Relaxed structures: amorphous Si73Zr12Ti9B6 oxide

A learned potential made each cell by melting and quenching, and DFT then relaxed it at 0 K.

A cell of the glass, with its volume free (B2O67Si25Ti3Zr4), relaxed in r2SCAN+rVV10:
101
Lattice="11.5027 0 0 0 11.5027 0 0 0 11.5027" pbc="T T T"
O 11.356 6.559 0.03
O 11.047 3.372 0.072
O 7.451 2.875 0.224
Si 1.624 0.726 0.346
O 11.495 0.698 0.321
Si 10.43 1.89 0.314
O 2.072 4.725 0.348
O 6.15 9.621 0.278
O 2.133 10.723 0.622
Si 7.628 10.179 0.653
O 7.646 0.278 0.808
O 6.344 5.121 0.794
O 1.378 8.14 0.794
Si 5.29 8.362 0.846
O 4.976 2.879 1.101
Zr 0.153 4.903 1.114
Si 6.404 3.572 1.255
O 3.832 8.839 1.284
O 2.124 1.827 1.377
Si 2.299 9.321 1.387
O 9.669 1.906 1.748
Zr 3.26 3.394 1.908
O 6.119 7.823 2.139
O 8.119 9.538 2.051
O 9.761 4.755 2.218
O 7.062 3.473 2.73
O 3.851 5.233 2.662
O 1.04 3.965 2.88
O 8.578 7.123 2.881
Si 7.483 8.306 2.879
O 1.863 9.468 2.942
Zr 8.889 2.971 3.163
Si 9.597 5.981 3.29
O 11.14 6.543 3.341
O 3.721 2.44 3.539
O 2.253 0.245 4.141
Si 3.662 5.937 4.076
O 2.196 6.677 4.088
O 4.154 9.892 4.141
Si 2.549 10.17 4.224
Si 0.714 3.564 4.437
O 7.064 8.765 4.367
O 10.754 2.798 4.572
O 9.112 5.207 4.633
Si 0.701 6.439 4.598
O 4.72 7.079 4.568
Si 2.945 1.616 4.65
O 8.543 1.833 4.782
Ti 5.309 8.746 4.904
O 1.736 2.583 5.178
O 3.741 4.832 5.283
O 0.539 4.96 5.261
O 1.941 9.571 5.603
O 0.266 7.534 5.688
O 3.992 1.234 5.804
Si 9.8 2.052 5.77
O 6.649 4.849 6.313
O 10.483 0.858 6.594
Zr 8.541 4.912 6.562
Si 1.223 8.508 6.573
O 5.24 9.192 6.633
Ti 4.86 4.764 6.693
O 9.407 3.173 6.903
Si 4.228 1.656 7.334
O 2.314 7.608 7.339
O 4.663 3.207 7.512
O 0.284 9.191 7.664
O 5.496 0.772 7.789
O 4.331 6.042 7.837
O 2.769 1.527 8.021
O 6.711 7.66 8.108
O 8.299 0.517 8.166
O 8.728 6.01 8.174
Si 5.651 8.883 8.165
Ti 10.176 0.933 8.436
Si 3.338 7.137 8.485
Si 6.767 0.23 8.626
O 0.16 2.036 8.792
O 6.429 10.141 8.822
O 4.271 8.412 8.926
O 9.52 8.791 8.993
Si 1.751 2.129 9.139
Si 7.572 6.693 9.074
Si 11.029 9.381 9.057
O 10.888 10.992 9.187
O 2.153 3.702 9.422
O 6.626 5.547 9.707
O 2.514 6.38 9.69
O 6.669 1.003 10.049
B 8.742 8.746 10.116
O 0.267 8.628 10.278
O 2.117 1.179 10.386
Si 2.736 4.888 10.351
O 8.05 7.593 10.355
O 9.318 1.526 10.615
O 4.33 4.749 10.591
Si 5.614 5.658 10.97
O 8.686 9.804 10.974
Si 7.739 1.413 11.157
O 5.171 7.186 11.251
B 0.48 7.77 11.339

A cell of the glass, with its volume free (B2O65Si24Ti3Zr4), relaxed in r2SCAN+rVV10:
98
Lattice="11.1995 0 0 0 11.1995 0 0 0 11.1995" pbc="T T T"
Si 1.247 4.281 0.088
B 9.641 10.402 0.215
O 8.663 2.923 0.351
O 10.974 10.432 0.495
O 8.824 0.235 0.639
O 4.69 5.173 0.692
Si 1.353 10.132 0.683
O 10.971 4.355 0.76
O 7.398 7.922 0.932
O 2.15 3.377 1.095
O 4.488 1.558 1.206
O 2.103 0.225 1.312
Si 9.691 3.594 1.41
O 1.578 8.819 1.589
Si 3.399 0.774 2.138
O 8.923 4.761 2.194
Si 4.962 5.312 2.288
O 10.081 2.364 2.401
Ti 6.662 7.926 2.548
O 5.112 6.931 2.586
Si 2.548 3.433 2.672
O 6.368 4.65 2.764
O 1.627 6.47 2.862
O 4.122 10.79 2.91
O 3.748 4.492 2.989
Si 1.611 8.106 3.021
O 2.886 1.94 3.156
Si 7.822 5.183 3.279
O 7.749 6.812 3.341
O 6.717 9.639 3.319
O 1.246 3.944 3.529
O 8.306 0.774 3.707
Si 9.756 1.558 3.754
O 0.184 8.415 3.755
O 2.862 8.514 3.932
Si 1.172 5.462 4.052
O 10.916 0.572 4.289
Si 7.399 10.755 4.316
Zr 4.364 9.657 4.523
O 10.872 5.925 4.57
O 8.275 4.751 4.742
O 6.073 0.188 5.038
O 9.885 2.661 5.009
Si 10.762 7.544 4.966
O 9.239 7.902 5.189
O 2.09 5.611 5.383
O 6.239 3.276 5.511
O 5.48 8.215 5.496
O 8.264 10.007 5.451
B 8.532 8.778 5.964
O 3.419 10.369 6.033
O 2.013 1.332 6.149
Zr 0.087 1.457 6.073
O 5.069 5.669 6.09
O 0.472 7.795 6.29
Zr 9.225 4.198 6.356
Zr 6.22 1.538 6.567
Si 6.007 4.46 6.561
Si 4.929 7.208 6.612
Ti 1.797 6.669 6.805
Si 3.081 0.447 6.945
O 3.385 7.462 7.012
O 0.073 3.343 7.224
O 7.37 5.13 7.185
O 8.151 8.351 7.199
O 10.089 0.539 7.337
O 4.456 1.208 7.278
O 8.324 2.575 7.259
O 9.694 5.884 7.433
O 7.356 0.343 7.707
O 5.412 3.56 7.808
Si 8.733 1.133 7.986
O 2.706 3.303 7.955
Ti 8.211 6.696 7.963
O 1.297 5.541 8.12
O 5.732 7.3 8.071
Si 1.218 3.93 8.26
O 2.448 0.032 8.384
Si 4.094 3.551 8.762
O 4.115 9.268 8.801
O 4.013 5.049 9.348
Si 5.162 8.186 9.354
Si 3.22 10.396 9.53
O 8.976 1.354 9.553
O 0.973 3.594 9.838
O 8.271 7.021 9.755
O 4.379 2.553 9.973
O 6.466 8.912 9.978
O 4.329 0.01 10.375
O 4.329 7.314 10.452
O 2.06 9.795 10.468
Si 7.841 8.326 10.629
Si 3.753 5.82 10.738
O 9.086 9.354 10.717
O 6.612 1.393 10.836
Si 4.994 1.382 10.89
Si 8.224 1.476 10.972
O 2.154 5.652 11.097

A cell of the glass, with its volume free (B2O67Si25Ti3Zr4), relaxed in r2SCAN+rVV10:
101
Lattice="11.2707 0 0 0 11.2707 0 0 0 11.2707" pbc="T T T"
O 2.832 3.324 0.128
Si 8.561 2.185 0.486
O 4.378 1.243 0.639
O 5.393 3.734 0.627
O 5.973 7.589 0.603
Si 10.345 8.418 0.766
O 7.476 10.072 0.789
O 0.34 4.591 0.896
Si 4.084 2.851 1.002
O 4.797 10.132 0.958
Si 3.507 11.067 0.963
O 3.367 7.296 1.073
O 0.218 7.353 1.204
O 9.271 1.003 1.299
O 8.917 7.818 1.3
O 10.602 9.91 1.331
O 8.2 3.449 1.453
Ti 7.261 8.454 1.498
Si 0.372 5.872 1.877
Si 10.243 0.022 2.12
O 2.803 11.019 2.37
O 0.352 0.837 2.471
B 7.513 3.937 2.54
O 3.773 2.896 2.576
O 7.03 5.246 2.623
O 1.851 5.808 2.569
Si 2.998 6.946 2.598
O 10.478 5.676 2.965
O 4.432 6.424 3.194
Si 1.608 0.248 3.322
O 7.008 8.145 3.39
O 2.433 8.245 3.359
O 9.424 10.911 3.444
O 7.265 3.11 3.626
Ti 6.056 6.214 3.827
Si 3.462 2.525 4.136
O 0.972 10.272 4.104
O 2.405 1.3 4.243
O 11.212 7.833 4.286
Si 10.398 6.421 4.411
Si 1.285 8.725 4.417
O 8.846 6.846 4.624
O 5.022 2.17 4.692
Si 7.917 8.132 4.799
Si 6.256 3.287 4.899
O 5.805 4.84 4.95
O 2.879 3.713 4.972
Si 8.926 11.021 4.977
O 7.551 0.55 5.119
O 8.619 9.437 5.346
O 10.807 5.364 5.518
O 2.13 6.167 5.457
O 6.732 7.527 5.76
O 4.26 7.633 5.779
O 10.118 0.294 5.916
Zr 1.222 4.363 5.948
O 1.877 8.707 5.913
O 5.629 9.946 5.916
O 0.357 2.523 6.143
Zr 5.879 0.612 6.302
Si 2.736 7.372 6.272
O 6.72 2.862 6.389
Si 5.502 8.429 6.399
Si 11.215 1.12 6.786
O 3.939 0.883 6.94
O 1.269 0.178 6.999
Si 2.726 0.191 7.733
O 1.522 4.855 7.818
O 2.713 7.175 7.889
O 6.854 0.831 8.006
O 5.443 8.374 8.005
O 3.221 9.945 8.143
O 10.45 1.408 8.235
Zr 7.166 2.736 8.381
O 8.518 4.197 8.502
O 0.132 7.086 8.452
Si 1.554 6.275 8.57
O 8.639 6.934 8.769
Si 4.467 9.285 8.94
O 2.397 0.962 9.15
O 5.655 3.619 9.27
Si 10.14 7.149 9.446
Si 8.511 5.44 9.523
O 5.395 10.484 9.528
O 0.546 3.263 9.616
Si 10.863 1.974 9.688
O 1.829 5.946 10.138
O 3.992 8.349 10.145
B 1.728 0.482 10.238
O 9.955 5.718 10.295
O 10.278 8.444 10.41
O 0.424 0.82 10.512
O 9.548 2.483 10.5
O 4.681 5.826 10.499
Si 5.746 4.618 10.551
O 7.26 5.241 10.554
Ti 1.419 4.294 10.77
O 7.218 1.687 10.96
O 2.386 10.911 11.102
Zr 6.145 11.213 11.14
Si 4.502 7.276 11.213

A cell of the glass, with its volume free (B2O65Si24Ti3Zr4), relaxed in r2SCAN+rVV10:
98
Lattice="11.0782 0 0 0 11.0782 0 0 0 11.0782" pbc="T T T"
O 8.128 5.646 0.068
O 10.402 7.716 0.263
Si 5.571 9.476 0.477
Zr 9.122 9.028 0.81
O 5.187 11.044 0.845
O 7.074 9.17 0.89
Si 10.009 1.062 1.161
O 4.509 8.421 1.186
O 2.149 3.887 1.435
O 8.58 1.785 1.553
O 0.177 1.991 1.59
O 10.015 10.622 1.674
Ti 7.675 5.737 1.815
O 2.69 1.368 1.923
O 5.895 5.382 1.923
O 1.842 8.619 2.047
Ti 4.455 1.104 2.084
Si 1.573 2.557 2.137
O 5.041 2.873 2.181
Si 3.448 8.588 2.362
O 8.235 7.506 2.498
O 8.358 4.397 2.745
Si 5.075 4.329 2.883
O 3.798 10.102 2.903
Ti 8.312 2.516 3.135
B 1.154 9.033 3.161
O 3.646 4.937 3.38
O 10.948 8.574 3.405
O 3.626 7.508 3.548
O 1.362 2.927 3.688
O 7.045 1.528 3.945
O 9.748 1.793 3.931
Si 7.636 8.096 3.899
O 4.539 0.889 3.955
O 6.949 9.54 4.031
O 1.733 9.804 4.148
O 5.979 4.334 4.295
Si 3.133 10.769 4.297
Si 3.304 6.165 4.409
O 6.654 6.933 4.415
Zr 6.133 0.096 4.922
Si 10.381 8.874 4.905
O 2.384 0.927 5.003
O 8.876 8.107 5.021
O 1.845 6.175 5.123
O 10.287 10.465 5.114
Si 1.62 2.314 5.15
Si 5.981 5.692 5.181
Si 10.09 0.991 5.306
O 4.084 10.135 5.528
O 4.476 6.091 5.565
O 0.246 1.852 5.896
O 2.475 3.476 5.912
O 0.044 7.971 6.011
O 8.779 1.105 6.202
Si 1.399 7.112 6.428
O 2.621 8.157 6.398
O 6.957 5.58 6.49
O 6.315 0.741 6.795
Si 3.485 9.392 6.879
O 7.451 3.128 7.163
Si 7.649 1.51 7.259
B 2.756 3.516 7.252
Zr 8.394 7.462 7.319
O 8.524 9.438 7.384
O 4.828 8.843 7.545
O 2.555 10.386 7.731
O 3.482 4.546 7.772
Si 7.12 4.554 7.78
O 1.138 6.48 7.853
O 2.297 2.455 7.971
O 10.933 10.331 8.162
O 8.392 5.355 8.446
O 6.836 7.537 8.453
O 10.739 2.329 8.566
O 9.89 7.83 8.592
Si 9.615 9.502 8.614
O 8.254 1.189 8.714
O 5.878 4.515 8.767
Si 5.34 8.023 8.837
Si 1.362 10.31 8.86
Si 4.362 5.059 9.041
Si 1.199 2.169 9.115
O 4.441 6.684 9.102
Si 9.431 2.007 9.477
O 1.491 0.66 9.641
O 1.445 8.949 9.685
O 10.527 5.345 9.916
Zr 0.576 7.054 9.866
O 8.727 3.361 10.023
Si 9.025 4.951 9.969
O 5.322 9.125 9.996
O 9.02 9.798 10.056
O 1.408 3.303 10.223
O 3.835 4.361 10.402
O 10.002 1.095 10.641
O 1.9 5.956 10.863
Si 2.296 4.418 10.992

A cell of the glass, with its volume free (B2O65Si24Ti3Zr4), relaxed in r2SCAN+rVV10:
98
Lattice="11.2144 0 0 0 11.2144 0 0 0 11.2144" pbc="T T T"
O 8.799 3.944 0.051
O 7.593 10.612 0.175
O 2.539 0.869 0.326
B 7.882 2.951 0.258
Si 1.793 7.265 0.422
O 5.261 7.993 0.493
O 2.708 8.617 0.632
Si 4.012 0.341 0.729
O 11.211 0.678 0.711
O 4.96 1.655 0.7
Ti 6.682 7.017 0.932
O 8.056 2.003 1.221
O 1.388 6.526 1.782
Zr 7.944 0.203 1.956
O 6.089 5.712 1.965
O 7.536 8.207 2.103
O 4.128 10.887 2.194
Si 11.11 0.304 2.277
O 3.272 4.635 2.34
O 9.701 10.732 2.294
O 0.664 4.141 2.631
Si 1.812 5.263 2.71
O 1.105 10.631 2.872
O 10.991 1.684 3.065
Ti 4.959 4.802 3.082
O 9.353 3.757 3.428
Si 10.873 3.219 3.505
O 5.84 3.324 3.528
Zr 2.89 10.074 3.492
Si 7.878 8.376 3.665
O 8.002 1.271 3.985
O 9.288 7.608 3.952
O 7.866 10.013 3.982
O 3.212 8.222 4.062
O 1.915 5.922 4.195
Zr 7.683 3.429 4.427
O 4.516 5.912 4.454
O 6.749 7.829 4.683
Si 3.182 6.771 4.759
O 0.194 3.177 5.043
O 7.116 5.267 5.007
O 3.566 11.014 5.047
Si 7.756 0.076 5.06
O 6.206 0.218 5.428
O 10.578 5.583 5.385
Si 9.858 7.028 5.368
Si 7.046 6.657 5.806
O 10.999 8.067 5.847
Si 4.754 0.073 6.104
Si 0.147 4.36 6.128
O 8.191 3.124 6.317
O 3.029 6.905 6.385
O 8.572 6.976 6.366
O 8.717 11.201 6.369
O 1.675 4.648 6.591
O 4.442 1.518 6.804
O 6.03 6.913 7.029
O 4.908 10.049 7.131
O 10.516 3.91 7.431
Si 2.408 5.814 7.432
Ti 0.492 8.056 7.504
O 11.073 0.138 7.613
O 1.636 9.417 7.571
Si 9.004 3.345 7.688
Si 9.458 0.342 7.816
Zr 5.441 8.466 8.128
O 2.632 0.38 8.214
Si 3.611 1.651 8.173
O 1.209 6.561 8.217
O 9.151 1.85 8.313
Si 1.239 10.796 8.294
O 2.569 2.87 8.369
O 3.522 5.368 8.519
O 10.369 8.266 8.645
O 8.299 4.397 8.713
O 8.917 10.63 9.018
O 4.718 1.785 9.35
O 6.895 9.03 9.309
B 1.678 2.984 9.418
O 3.981 8.282 9.434
O 0.867 1.966 9.807
O 0.981 10.596 9.891
O 1.741 4.133 10.138
Si 3.157 4.954 10.061
O 9.826 6.085 10.097
Si 10.234 7.644 10.143
Si 8.112 9.748 10.116
Si 8.523 5.125 10.154
Si 5.195 2.647 10.639
O 6.76 2.984 10.658
O 4.353 4.042 10.673
O 7.316 6.091 10.679
Si 1.111 0.713 10.807
O 9.073 8.586 10.783
O 2.85 6.281 10.898
O 0.446 7.727 10.895
O 4.433 10.396 10.895
Si 4.084 8.809 10.955

A cell of the glass, with its volume free (B2O67Si25Ti3Zr4), relaxed in r2SCAN+rVV10:
101
Lattice="11.487 0 0 0 11.487 0 0 0 11.487" pbc="T T T"
O 3.331 6.742 0.038
Si 1.73 3.931 0.125
Si 4.266 5.418 0.236
O 9.468 4.528 0.265
O 1.401 8.481 0.337
O 3.341 4.083 0.391
Si 8.327 3.609 0.932
B 8.43 7.57 0.876
Si 2.55 7.655 1.124
O 9.738 7.874 1.236
Ti 7.253 1.004 1.314
O 8.732 2.067 1.319
O 11.408 0.86 1.4
O 0.982 4.347 1.515
O 5.126 5.651 1.57
O 7.388 8.083 1.606
Si 3.531 10.274 1.559
O 3.543 8.693 1.893
O 2.108 10.944 1.973
O 6.119 2.091 2.198
O 7.667 4.208 2.305
O 2.008 6.764 2.335
O 11.167 9.889 2.308
O 4.703 10.958 2.42
O 7.313 11.102 2.448
Si 0.561 11.244 2.4
Si 10.313 8.557 2.62
B 0.991 4.107 2.866
Si 7.524 8.273 3.236
O 1.181 2.831 3.338
Si 6.807 3.133 3.253
O 11.23 7.523 3.441
Si 6.002 10.724 3.351
Zr 5.583 5.86 3.486
O 8.998 8.885 3.52
Si 1.109 6.701 3.677
O 6.276 9.179 3.747
O 0.811 5.105 3.797
O 0.423 0.404 3.875
O 7.256 6.827 3.883
O 5.768 4.007 4.093
O 7.764 2.292 4.209
Si 0.322 1.947 4.388
O 10.334 2.634 4.44
O 5.84 0.109 4.689
O 4.284 6.468 4.782
O 1.871 7.312 4.976
Si 8.981 2.279 5.262
O 9.178 0.741 5.737
O 0.858 1.904 5.907
Si 3.153 6.808 5.888
Si 5.456 0.024 6.263
O 8.459 9.027 6.31
O 8.62 3.342 6.453
O 4.413 1.209 6.618
O 8.177 6.208 6.635
O 4.892 10.03 6.578
O 2.651 5.582 6.78
O 3.799 7.82 7.004
Zr 8.576 10.893 7.006
O 6.79 0.154 7.177
Si 8.03 7.738 7.191
Si 0.506 2.306 7.428
Ti 7.975 4.673 7.549
O 6.452 7.965 7.52
Si 5.018 8.734 7.549
O 0.388 3.9 7.587
O 10.571 1.734 7.936
O 6.177 4.68 7.92
O 0.229 6.821 8.046
O 1.719 1.703 8.304
Zr 3.663 1.803 8.325
Zr 1.48 5.286 8.351
O 9.08 7.764 8.445
O 3.607 3.909 8.604
O 9.24 11.251 8.842
Si 10.597 7.504 8.989
Si 5.117 4.272 9.069
O 4.92 9.201 9.117
Si 9.635 1.296 9.174
O 8.223 2.151 9.188
O 8.636 5.003 9.224
O 4.101 0.223 9.341
O 5.58 2.671 9.412
O 2.445 9.573 9.359
O 11.102 8.963 9.47
Si 3.872 10.207 9.844
Si 6.952 2.212 10.197
O 1.377 4.827 10.324
O 5.138 5.25 10.345
O 10.503 6.498 10.268
Ti 1.004 9.566 10.408
O 10.401 1.594 10.56
Si 9.172 5.675 10.616
O 0.84 11.323 10.722
O 6.768 0.833 11.024
O 1.386 2.373 11.278
O 7.17 3.422 11.27
O 8.138 6.726 11.324
Si 0.277 1.207 11.353
O 3.871 10.34 11.462
